Relaxed structures from a DFT study of these cases:
- a parallel bilayer of WSe2 in AbA BcB stacking; sites lettered from the bottom, anions in capitals
- a parallel bilayer of WSe2 midway between AbA BcB and AbA CaC stacking; sites lettered from the bottom, anions in capitals
- a parallel bilayer of WSe2 in AbA AbA stacking; sites lettered from the bottom, anions in capitals
- a parallel bilayer of WSe2 sliding from AbA BcB to AbA CaC stacking; sites lettered from the bottom, anions in capitals
- a parallel bilayer of WSe2 with its upper layer shifted 1/6 of the cell's long diagonal from AbA AbA stacking; sites lettered from the bottom, anions in capitals
- a parallel bilayer of WSe2 with its upper layer shifted 5/12 of the cell's long diagonal from AbA AbA stacking; sites lettered from the bottom, anions in capitals

They can include metastable forms, forms that only their symmetry keeps from distorting, and reference structures, such as a clean host or a free molecule. Many lattices were held, and may come from another functional.

A free-standing sheet (4 Se and 2 W atoms), relaxed in r2SCAN+rVV10:
6
Lattice="2.8606 -1.6516 0 2.8606 1.6516 0 0 0 24" pbc="T T F"
Se 0 0 6.726
W 1.907 0 8.393
Se 0 0 10.061
Se 0 0 13.939
W 1.907 0 15.607
Se 0 0 17.274

A free-standing sheet (4 Se and 2 W atoms), relaxed in r2SCAN+rVV10 with the layers' lateral shift held:
6
Lattice="2.8606 -1.6516 0 2.8606 1.6516 0 0 0 24" pbc="T T F"
Se 0.003 0 6.854
W 1.907 0 8.521
Se 5.718 0 10.189
Se 0.956 0 13.811
W 2.86 0 15.479
Se 0.951 0 17.146

A free-standing sheet (4 Se and 2 W atoms), relaxed in r2SCAN+rVV10 with the layers' lateral shift held:
6
Lattice="2.8606 -1.6516 0 2.8606 1.6516 0 0 0 24" pbc="T T F"
Se 5.72 0 6.992
W 1.907 0 8.659
Se 0.001 0 10.327
Se 2.383 0 13.673
W 4.291 0 15.341
Se 2.385 0 17.008

A free-standing sheet (2 Se and 1 W atoms), relaxed in r2SCAN+rVV10:
3
Lattice="2.8406 -1.6516 0 2.8406 1.6516 0 0 0 18" pbc="T T F"
Se 5.68 0 7.329
W 1.895 0 9
Se 5.68 0 10.671

A free-standing sheet (4 Se and 2 W atoms), relaxed in rev-vdW-DF2:
6
Lattice="2.857 -1.6495 0 2.857 1.6495 0 0 0 24" pbc="T T F"
Se 0 0 6.728
W 1.905 0 8.414
Se 0 0 10.102
Se 0 0 13.898
W 1.905 0 15.586
Se 0 0 17.272

A free-standing sheet (4 Se and 2 W atoms), relaxed in rev-vdW-DF2 with the layers' lateral shift held:
6
Lattice="2.857 -1.6495 0 2.857 1.6495 0 0 0 24" pbc="T T F"
Se 0.003 0 6.85
W 1.905 0 8.537
Se 5.711 0 10.225
Se 0.955 0 13.775
W 2.857 0 15.463
Se 0.95 0 17.15

A free-standing sheet (4 Se and 2 W atoms), relaxed in rev-vdW-DF2 with the layers' lateral shift held:
6
Lattice="2.857 -1.6495 0 2.857 1.6495 0 0 0 24" pbc="T T F"
Se 5.712 0 7.001
W 1.905 0 8.687
Se 0.002 0 10.375
Se 2.38 0 13.625
W 4.286 0 15.313
Se 2.382 0 16.999

A free-standing sheet (2 Se and 1 W atoms), relaxed in rev-vdW-DF2:
3
Lattice="2.837 -1.6495 0 2.837 1.6495 0 0 0 18" pbc="T T F"
Se 5.673 0 7.309
W 1.893 0 9
Se 5.673 0 10.691

A free-standing sheet (4 Se and 2 W atoms), relaxed in optB86b-vdW:
6
Lattice="2.855 -1.6483 0 2.855 1.6483 0 0 0 24" pbc="T T F"
Se 0 0 6.724
W 1.903 0 8.411
Se 0 0 10.1
Se 0 0 13.9
W 1.903 0 15.589
Se 0 0 17.276

A free-standing sheet (4 Se and 2 W atoms), relaxed in optB86b-vdW with the layers' lateral shift held:
6
Lattice="2.855 -1.6483 0 2.855 1.6483 0 0 0 24" pbc="T T F"
Se 0.003 0 6.845
W 1.904 0 8.531
Se 5.707 0 10.22
Se 0.955 0 13.78
W 2.855 0 15.468
Se 0.949 0 17.155

A free-standing sheet (4 Se and 2 W atoms), relaxed in optB86b-vdW:
6
Lattice="2.855 -1.6483 0 2.855 1.6483 0 0 0 24" pbc="T T F"
Se 0 0 7.025
W 1.903 0 8.712
Se 0 0 10.401
Se 1.903 0 13.6
W 3.807 0 15.288
Se 1.903 0 16.975

A free-standing sheet (4 Se and 2 W atoms), relaxed in optB86b-vdW with the layers' lateral shift held:
6
Lattice="2.855 -1.6483 0 2.855 1.6483 0 0 0 24" pbc="T T F"
Se 5.708 0 6.992
W 1.903 0 8.679
Se 0.002 0 10.368
Se 2.378 0 13.632
W 4.283 0 15.321
Se 2.38 0 17.008

A free-standing sheet (4 Se and 2 W atoms), relaxed in optB86b-vdW with the layers' lateral shift held:
6
Lattice="2.855 -1.6483 0 2.855 1.6483 0 0 0 24" pbc="T T F"
Se 0 0 6.968
W 1.903 0 8.654
Se 0 0 10.343
Se 2.855 0 13.657
W 4.758 0 15.346
Se 2.855 0 17.032

A free-standing sheet (2 Se and 1 W atoms), relaxed in optB86b-vdW:
3
Lattice="2.835 -1.6483 0 2.835 1.6483 0 0 0 18" pbc="T T F"
Se 5.669 0 7.309
W 1.892 0 9
Se 5.669 0 10.691

A free-standing sheet (4 Se and 2 W atoms), relaxed in LDA:
6
Lattice="2.8167 -1.6262 0 2.8167 1.6262 0 0 0 24" pbc="T T F"
Se 0 0 6.752
W 1.878 0 8.422
Se 0 0 10.094
Se 0 0 13.906
W 1.878 0 15.578
Se 0 0 17.248

A free-standing sheet (4 Se and 2 W atoms), relaxed in LDA with the layers' lateral shift held:
6
Lattice="2.8167 -1.6262 0 2.8167 1.6262 0 0 0 24" pbc="T T F"
Se 0.002 0 6.895
W 1.878 0 8.565
Se 5.631 0 10.237
Se 0.941 0 13.763
W 2.817 0 15.435
Se 0.937 0 17.105

A free-standing sheet (4 Se and 2 W atoms), relaxed in LDA with the layers' lateral shift held:
6
Lattice="2.8167 -1.6262 0 2.8167 1.6262 0 0 0 24" pbc="T T F"
Se 5.632 0 7.078
W 1.878 0 8.749
Se 0.002 0 10.422
Se 2.346 0 13.579
W 4.225 0 15.251
Se 2.348 0 16.922

A free-standing sheet (2 Se and 1 W atoms), relaxed in LDA:
3
Lattice="2.797 -1.6262 0 2.797 1.6262 0 0 0 18" pbc="T T F"
Se 5.593 0 7.325
W 1.866 0 9
Se 5.593 0 10.675

A free-standing sheet (4 Se and 2 W atoms), relaxed in r2SCAN+rVV10 with the layers' lateral shift held:
6
Lattice="2.8606 -1.6516 0 2.8606 1.6516 0 0 0 24" pbc="T T F"
Se 2.86 1.649 6.92
W 1.907 0 8.587
Se 2.861 -1.648 10.254
Se 2.861 0.41 13.746
W 4.768 0.413 15.413
Se 2.86 0.416 17.08
